Relaxed structures: P63/mmc Ti2GaC(10-10) on Im-3m W(110)

1 cell of Ti2GaC(10-10) on 6 of W(110), with [1-210] along [001]; the film is strained by +3.1% and +0.6% in the plane and −0.8% along its normal. The learned potential PET-MAD placed the film on the substrate, for up to three pairs of terminations. DFT then relaxed up to 6 Å on each side of the interface, with the rest of the substrate held and the rest of the film rigid, and the same atoms of each slab alone.

The interface (10 C, 10 Ga, 20 Ti and 36 W atoms), relaxed in r2SCAN+rVV10:
76
Lattice="1.8238 2.5792 0 -10.9426 7.7376 0 0 0 38.4" pbc="T T F"
W -1.823 1.292 6.654
W 0.913 1.292 6.654
W -5.47 3.871 6.654
W -2.735 3.871 6.654
W -9.118 6.451 6.654
W -6.382 6.451 6.654
W 0.001 0.001 8.805
W -3.646 2.58 8.805
W -0.911 2.58 8.805
W -7.294 5.16 8.805
W -4.558 5.16 8.805
W -8.206 7.739 8.805
W -1.824 1.29 11.033
W 0.912 1.29 11.033
W -5.471 3.869 11.033
W -2.736 3.869 11.033
W -9.119 6.448 11.033
W -6.383 6.448 11.033
W -4.531 5.138 13.235
W -5.472 7.737 13.228
W -8.236 7.758 13.235
W -0.912 2.579 13.313
W 1.788 2.604 13.303
W -1.789 5.133 13.303
W -6.384 6.448 15.372
W -3.603 6.416 15.436
W -7.341 9.059 15.436
W 0.872 1.317 15.574
W -2.697 3.841 15.574
W -0.001 3.869 15.694
W -5.472 7.737 17.508
W -4.579 5.171 17.564
W -8.189 7.724 17.564
W 1.811 2.587 17.923
W -1.813 5.15 17.923
W -0.913 2.579 18.058
C -3.442 4.367 19.482
C -9.327 8.528 19.482
Ga -6.385 6.448 19.639
Ti -3.766 6.53 19.62
Ti -7.18 8.945 19.619
Ti 1.627 2.717 20.698
Ti -1.63 5.02 20.698
Ga -0.914 2.579 21.741
Ti -4.505 5.117 21.735
Ga -5.473 7.738 21.708
Ti -8.266 7.779 21.735
C -2.637 5.731 22.52
C -10.134 7.165 22.52
Ti 0.853 1.331 23.432
Ti -2.681 3.828 23.432
Ga -6.385 6.448 23.762
Ga -1.823 1.294 24.285
Ti -9.101 6.437 24.3
Ti -3.67 6.458 24.3
C -3.649 4.511 25.175
C -9.121 8.382 25.174
Ti 1.8 2.591 26.048
Ti -1.806 5.145 26.048
Ga -7.294 5.162 26.066
Ga -0.913 2.58 26.912
Ti -4.581 5.172 26.919
Ti -8.189 7.723 26.921
C -2.748 5.811 27.797
C -8.197 9.664 27.795
Ti 0.883 1.309 28.645
Ti -2.709 3.848 28.644
Ga -6.38 6.454 28.691
Ga 0 3.868 29.391
Ti -5.481 3.875 29.541
Ti -7.287 9.02 29.538
C -3.659 4.522 30.481
C -9.107 8.373 30.48
Ti -0.057 0.044 31.124
Ti -3.587 2.537 31.123
Ga -0.912 2.58 31.835

The strained slab of P63/mmc Ti2GaC(10-10) alone (10 C, 10 Ga and 20 Ti atoms), relaxed in r2SCAN+rVV10:
40
Lattice="1.8238 2.5792 0 -10.9426 7.7376 0 0 0 26.88" pbc="T T F"
Ga -6.387 6.447 6.998
Ti -3.682 6.468 7.461
Ti -7.268 9.005 7.461
C -3.606 4.48 8.111
C -9.168 8.414 8.11
Ti 1.805 2.589 9.073
Ti -1.813 5.146 9.074
Ga -5.475 7.736 9.265
Ti -4.59 5.175 9.932
Ti -8.185 7.719 9.932
Ga -0.916 2.578 9.985
C -2.736 5.798 10.814
C -8.215 9.675 10.814
Ti 0.894 1.3 11.676
Ti -2.726 3.857 11.676
Ga -6.387 6.447 11.722
Ga -1.825 1.293 12.55
Ti -3.672 6.457 12.565
Ti -7.279 9.015 12.565
C -3.652 4.51 13.439
C -9.124 8.38 13.438
Ti 1.798 2.59 14.312
Ti -1.808 5.144 14.312
Ga -7.296 5.161 14.331
Ga -0.915 2.579 15.177
Ti -4.584 5.17 15.184
Ti -8.191 7.722 15.185
C -2.75 5.81 16.061
C -8.2 9.662 16.06
Ti 0.88 1.308 16.91
Ti -2.711 3.847 16.908
Ga -6.382 6.453 16.955
Ga -0.003 3.867 17.655
Ti -3.659 6.453 17.806
Ti -7.289 9.019 17.802
C -3.661 4.521 18.745
C -9.109 8.372 18.744
Ti -0.059 0.042 19.388
Ti -1.766 5.114 19.388
Ga -0.914 2.579 20.099
